Relaxed point defects in CdSiCu2Te4 (I-42m)

Each is one defect in a periodic cell, named by the atoms that it adds and removes. Nearby atoms may have rearranged, and its site needn't be the most stable one. Unless it was free, the lattice is the bulk crystal's, which may come from another functional.

Cd in place of one Cu atom (Cd13Cu23Si12Te48, charge +1), relaxed in r2SCAN:
96
Lattice="-9.2188 -9.2188 -5.9281 9.2188 -9.2188 -5.9281 6.1459 -6.1459 11.8563" pbc="T T T"
Te 1.796 -16.927 -10.396
Cd 0.009 -15.367 -8.892
Te 1.567 -13.582 -7.386
Si 6.151 -12.299 -5.934
Si -0.016 -12.245 -5.877
Cd 3.072 -9.228 -5.926
Cd 3.153 -15.423 -5.849
Te 4.738 -19.842 -4.336
Te 1.388 -17.019 -4.317
Te -1.394 -13.704 -4.31
Te 4.764 -13.69 -4.301
Te -4.703 -10.907 -4.343
Te 1.409 -10.86 -4.295
Te 7.567 -10.901 -4.335
Te -1.412 -7.555 -4.341
Te 4.738 -7.55 -4.328
Cu 3.056 -18.445 -2.981
Cu 3.06 -12.313 -2.957
Cu 9.222 -12.314 -2.959
Cu 6.091 -9.28 -3.011
Cu -0.01 -9.191 -2.953
Cu -3.082 -6.153 -2.989
Cu 3.052 -6.149 -2.984
Cu -0.014 -15.368 -2.924
Cu 6.161 -15.371 -2.942
Cu -3.062 -12.295 -2.945
Cu -6.09 -9.291 -2.917
Te 4.496 -22.908 -1.615
Te 4.466 -16.771 -1.622
Te -4.478 -13.954 -1.593
Te 1.659 -13.963 -1.584
Te 7.817 -13.959 -1.586
Te -1.656 -10.619 -1.595
Te 4.461 -10.649 -1.588
Te 10.627 -10.642 -1.594
Te -4.47 -7.811 -1.599
Te 1.664 -7.798 -1.595
Te -1.675 -4.5 -1.602
Te 4.463 -4.498 -1.594
Te 7.66 -7.929 -1.462
Cd 6.213 -18.373 -0.081
Si -3.071 -15.365 0.004
Si 3.079 -15.367 0.006
Si 9.235 -15.363 0.002
Cd -6.127 -12.298 0.006
Cd 0.003 -12.288 0.003
Cd 6.151 -12.297 -0.004
Si 9.239 -9.267 0.046
Si -3.062 -9.218 0.006
Si 3.067 -9.21 0.002
Cd 0.006 -6.142 -0.001
Si 3.068 -3.075 0.008
Cd 6.079 -6.096 0.081
Te 4.375 -19.957 1.453
Te 1.654 -16.765 1.601
Te 7.814 -16.765 1.594
Te -1.655 -13.961 1.591
Te 4.503 -13.972 1.591
Te 10.644 -13.964 1.597
Te 1.673 -10.633 1.592
Te 7.8 -10.646 1.621
Te -1.661 -7.8 1.592
Te 4.451 -7.81 1.628
Te 1.666 -4.486 1.6
Cu 9.279 -18.382 2.926
Cu 12.32 -15.369 2.948
Cu -3.064 -12.298 2.936
Cu 3.094 -12.306 2.935
Cu 0.002 -9.22 2.936
Cu 3.027 -18.417 3.016
Cu -0.007 -15.367 2.974
Cu 6.148 -15.381 2.976
Cu 9.209 -12.323 2.95
Cu 6.123 -9.226 2.961
Cu 3.053 -6.135 3.001
Te 4.734 -17.036 4.332
Te 10.911 -16.999 4.336
Te 1.435 -13.701 4.3
Te 7.561 -13.719 4.337
Te -1.401 -10.893 4.302
Te 4.731 -10.896 4.325
Te 10.855 -10.891 4.303
Te 1.4 -7.569 4.333
Te 7.54 -7.568 4.334
Cd 3.074 -15.358 5.928
Si 0.051 -12.268 5.88
Si 6.147 -12.297 5.921
Si 12.249 -12.315 5.881
Cd 3.089 -9.214 5.912
Cd 9.217 -9.217 5.931
Te 1.414 -10.878 7.517
Te 7.548 -10.884 7.512
Te 4.746 -7.566 7.517
Cu 6.124 -9.248 8.886
Te 7.814 -7.841 10.23
Cd 6.102 -6.215 11.781

Cu in place of one Cd atom (Cd11Cu25Si12Te48, charge -1), relaxed in r2SCAN:
96
Lattice="-9.2188 -9.2188 -5.9281 9.2188 -9.2188 -5.9281 6.1459 -6.1459 11.8563" pbc="T T T"
Te 1.533 -16.892 -10.389
Cu 0.031 -15.388 -8.946
Te 1.407 -19.837 -7.524
Te -1.405 -17.013 -7.533
Te 1.414 -13.719 -7.537
Cd -3.087 -15.343 -5.956
Si -6.207 -12.227 -5.952
Cd 3.074 -21.502 -5.929
Si 0.004 -18.42 -5.931
Cd 3.11 -15.342 -5.927
Si 0.008 -12.301 -5.938
Si 6.21 -12.226 -5.908
Te 7.676 -10.745 -4.457
Te 4.75 -19.867 -4.321
Te 1.416 -17.008 -4.337
Te -1.414 -13.697 -4.338
Te 4.777 -13.667 -4.338
Te -4.752 -10.879 -4.331
Te 1.425 -10.89 -4.35
Te -1.409 -7.547 -4.339
Te 4.754 -7.548 -4.335
Cu 3.071 -18.442 -2.986
Cu -0.015 -15.363 -2.957
Cu -3.088 -12.295 -2.964
Cu 3.086 -12.3 -2.961
Cu 9.18 -12.226 -3.013
Cu -6.201 -9.184 -3.017
Cu 0.002 -9.231 -2.985
Cu 6.19 -9.238 -3.004
Cu -3.09 -6.136 -2.971
Cu 3.068 -6.145 -2.996
Cu 6.144 -15.346 -2.947
Te 1.702 -20.13 -1.601
Te 4.483 -16.78 -1.596
Te 1.664 -13.955 -1.597
Te 7.827 -13.926 -1.612
Te -1.666 -10.626 -1.603
Te 4.507 -10.622 -1.616
Te -4.501 -7.817 -1.617
Te 1.662 -7.811 -1.612
Te -1.671 -4.474 -1.602
Te 4.436 -4.457 -1.599
Si 3.138 -21.566 -0.025
Cd 0.035 -18.461 -0.012
Cd 6.155 -18.453 0.003
Si 3.069 -15.37 0.006
Si 9.23 -15.343 0.001
Cd -0.009 -12.297 0.004
Cd 6.156 -12.29 -0.009
Si -3.087 -9.218 -0.003
Si 3.085 -9.216 -0.017
Cd 0.005 -6.127 -0.009
Cu 0.003 -0.005 -0.004
Te 4.479 -20.106 1.592
Te 1.651 -16.772 1.607
Te 7.817 -16.764 1.594
Te -1.666 -13.964 1.599
Te 4.485 -13.954 1.592
Te 10.655 -13.958 1.609
Te 1.668 -10.62 1.584
Te 7.816 -10.623 1.593
Te -1.677 -7.796 1.586
Te 4.474 -7.794 1.584
Te 1.65 -4.457 1.59
Cu -0.019 -9.222 2.947
Cu 6.131 -9.215 2.945
Cu 3.052 -18.457 2.961
Cu 9.222 -18.435 2.981
Cu -0.033 -15.402 3.004
Cu 6.147 -15.365 2.979
Cu 12.334 -15.336 3.006
Cu -3.107 -12.343 3.012
Cu 3.065 -12.292 2.963
Cu 9.229 -12.292 2.957
Cu 3.043 -6.135 2.951
Te 4.729 -17.04 4.327
Te 10.901 -17.029 4.323
Te 1.402 -13.702 4.326
Te 7.566 -13.694 4.341
Te -1.413 -10.893 4.324
Te 4.732 -10.877 4.33
Te 1.4 -7.559 4.328
Te 7.558 -7.572 4.335
Te 4.728 -4.746 4.327
Te 13.825 -13.83 4.451
Cd 3.059 -15.366 5.926
Cd 9.256 -15.365 5.923
Si -0.059 -12.349 5.945
Si 6.155 -12.272 5.935
Cd 3.053 -9.232 5.947
Si 6.147 -6.151 5.931
Te 1.366 -10.91 7.52
Te 7.55 -10.849 7.532
Te 4.733 -7.557 7.521
Cu 6.161 -9.181 8.941
Te 7.684 -7.686 10.372

One Cu vacancy (Cd12Cu23Si12Te48, charge -1), relaxed in r2SCAN:
95
Lattice="-9.2188 -9.2188 -5.9281 9.2188 -9.2188 -5.9281 6.1459 -6.1459 11.8563" pbc="T T T"
Cd 0.039 -18.366 -11.79
Te 1.621 -16.644 -10.204
Te -1.293 -16.994 -7.585
Te 1.288 -13.725 -7.575
Te 1.408 -19.836 -7.513
Te -4.722 -13.683 -7.529
Cd -3.002 -15.403 -5.998
Cd 3 -15.31 -5.985
Si -6.144 -12.29 -5.93
Si 0.038 -12.283 -5.933
Si 6.144 -12.285 -5.907
Cd -3.077 -9.223 -5.926
Cd 3.083 -9.217 -5.915
Te 4.732 -19.844 -4.33
Te 1.397 -17.029 -4.349
Te -1.422 -13.675 -4.347
Te 4.709 -13.71 -4.343
Te -4.763 -10.869 -4.324
Te 1.409 -10.862 -4.315
Te 7.549 -10.867 -4.322
Te 4.736 -7.551 -4.332
Te -1.418 -7.541 -4.329
Cu 3.053 -18.432 -2.975
Cu -0.022 -15.358 -2.998
Cu 6.103 -15.378 -2.958
Cu -3.096 -12.285 -2.967
Cu -6.206 -9.169 -3.022
Cu -0.011 -9.2 -2.957
Cu -3.101 -6.149 -2.961
Cu 3.075 -6.123 -2.968
Cu 3.068 -12.288 -2.949
Cu 9.207 -12.282 -2.947
Cu 6.18 -9.181 -2.902
Te 4.479 -16.803 -1.573
Te 1.651 -13.964 -1.604
Te 7.795 -13.966 -1.61
Te -1.672 -10.623 -1.596
Te 4.488 -10.617 -1.596
Te -4.513 -7.808 -1.598
Te 1.664 -7.795 -1.593
Te -1.68 -4.487 -1.586
Si 3.065 -21.466 0.016
Cd 0.002 -18.434 -0.01
Si 3.067 -15.368 -0.002
Si 9.198 -15.376 0.004
Cd -0.006 -12.294 -0.004
Cd 6.151 -12.29 -0.008
Cd 12.28 -12.289 -0.001
Si -3.092 -9.208 -0.005
Si 3.078 -9.209 0.002
Si 9.176 -9.21 -0.008
Cd -0.006 -6.146 0.007
Cd 6.095 -18.508 0.066
Te 1.659 -16.772 1.597
Te 7.815 -16.805 1.604
Te -1.671 -13.951 1.605
Te 4.494 -13.965 1.582
Te 10.616 -13.962 1.591
Te 1.665 -10.627 1.591
Te 7.798 -10.64 1.601
Te -1.68 -7.808 1.598
Te 4.489 -7.781 1.573
Te 1.653 -4.473 1.599
Te 4.499 -20.214 1.657
Cu 3.106 -18.455 2.901
Cu 3.08 -12.301 2.946
Cu 6.13 -9.208 2.947
Cu 9.194 -18.49 3.029
Cu -0.011 -15.373 2.977
Cu 6.148 -15.392 2.965
Cu 12.276 -15.346 2.99
Cu -3.085 -12.282 2.979
Cu 9.204 -12.306 2.959
Cu -0.023 -9.235 2.959
Cu 3.047 -6.153 2.967
Te 4.727 -17.03 4.344
Te 10.877 -17.04 4.337
Te 1.422 -13.703 4.321
Te 7.547 -13.709 4.338
Te -1.409 -10.884 4.347
Te 4.733 -10.877 4.325
Te 10.858 -10.883 4.315
Te 1.395 -7.567 4.331
Te 7.549 -7.549 4.326
Te 4.722 -4.741 4.332
Te 13.688 -13.691 4.353
Si -0.004 -12.326 5.939
Si 6.144 -12.281 5.932
Cd 3.074 -9.219 5.94
Si 6.142 -6.142 5.933
Te 1.403 -10.879 7.515
Te 7.544 -10.861 7.53
Te 4.725 -7.539 7.537
Cu 6.128 -9.204 8.926
Te 7.786 -7.791 10.29
